Relaxed surfaces of GeAs2Te4 (C2/m)

Miller indices refer to the conventional cell with roughly a = 13.8 Å, b = 4.1 Å, c = 7.2 Å, beta = 100.5°. A slab's termination, or an adsorbate's site, needn't be the most stable one. Unless it was free, the lattice is the bulk crystal's, which may come from another functional.

A (001) slab (4 As, 2 Ge and 8 Te atoms), relaxed in r2SCAN+rVV10:
14
Lattice="4.0664 0 0 -2.0332 6.9971 0 0 0 26.5807" pbc="T T F"
Te 2.033 5.843 7.171
As 0 4.282 8.147
Te 2.033 1.862 8.903
Ge 0 0.083 9.756
Te 0 5.049 10.659
As 2.033 2.86 11.457
Te 0 1.235 12.451
Te 2.033 4.563 14.13
As 0 2.938 15.124
Te 2.033 0.75 15.921
Ge 2.033 5.715 16.825
Te 0 3.936 17.678
As 2.033 1.517 18.433
Te 2.033 6.953 19.41

A (10-1) slab (8 As, 4 Ge and 16 Te atoms), relaxed in r2SCAN+rVV10:
28
Lattice="4.0664 0 0 0 14.6104 0 0 0 27.8209" pbc="T T F"
Te 2.033 1.166 7.12
Te 0 12.239 7.14
Ge 0 14.565 8.664
As 2.033 11.381 8.816
As 2.033 3.126 8.871
Te 0 2.373 10.491
Te 2.033 6.208 10.539
Te 0 9.701 10.586
Te 2.033 13.362 10.55
As 0 5.26 12.181
Ge 2.033 8.503 12.228
As 0 11.803 12.323
Te 2.033 3.577 13.842
Te 0 14.582 13.842
Te 0 7.261 13.979
Te 2.033 10.866 13.979
As 2.033 13.645 15.498
Ge 0 2.334 15.593
As 2.033 5.578 15.639
Te 2.033 1.136 17.235
Te 0 4.63 17.281
Te 2.033 8.464 17.33
Te 0 12.086 17.271
As 0 7.712 18.95
As 0 14.067 19.005
Ge 2.033 10.882 19.157
Te 0 9.672 20.7
Te 2.033 13.209 20.681

A (20-1) slab (6 As, 3 Ge and 12 Te atoms), relaxed in r2SCAN+rVV10:
21
Lattice="4.0664 0 0 2.0332 9.1303 0 0 0 29.1339" pbc="T T F"
Te 2.034 0.479 7.175
As 2.03 2.941 8.061
Te 2.032 6.374 8.454
Ge 2.032 9.071 9.074
Te 4.064 2.863 9.852
As 4.068 6.125 10.342
Te 4.066 8.659 11.228
Te 2.033 5.221 12.53
As 2.026 7.819 13.381
Te 4.065 1.858 13.852
Ge 4.066 4.687 14.567
Te 4.068 7.516 15.282
As 2.04 1.554 15.753
Te 2.034 4.153 16.604
Te 4.067 0.715 17.906
As 4.065 3.248 18.792
Te 4.068 6.51 19.282
Ge 2.035 0.303 20.06
Te 2.035 3 20.68
As 2.036 6.432 21.073
Te 2.033 8.894 21.959

A (101) slab (8 As, 4 Ge and 16 Te atoms), relaxed in r2SCAN+rVV10 with the first 7 atoms held:
28
Lattice="4.0664 0 0 0 16.7502 0 0 0 26.0608" pbc="T T F"
As 2.033 1.883 12.768
Te 0 0.005 12.99
Te 0 4.25 13.038
Ge 2.033 6.347 13.03
Te 0 8.443 13.022
Te 0 12.688 13.071
As 2.033 10.81 13.292
Te 0 16.542 7.132
Te 0 12.253 7.182
Ge 2.033 10.434 7.421
As 2.033 14.785 7.501
Te 2.033 2.006 9.879
Ge 0 0.122 10.055
Te 2.033 6.336 10.081
Te 2.033 10.39 10.162
As 0 12.375 10.201
Te 2.033 14.551 10.152
As 0 4.544 10.381
Te 2.033 2.298 15.74
As 0 8.201 15.669
Te 2.033 6.335 15.886
Te 2.033 10.59 15.939
Te 2.033 14.83 15.909
As 0 0.471 16.132
Ge 0 12.707 16.174
As 2.033 14.85 18.55
Te 0 0.23 18.729
Te 0 12.787 18.818
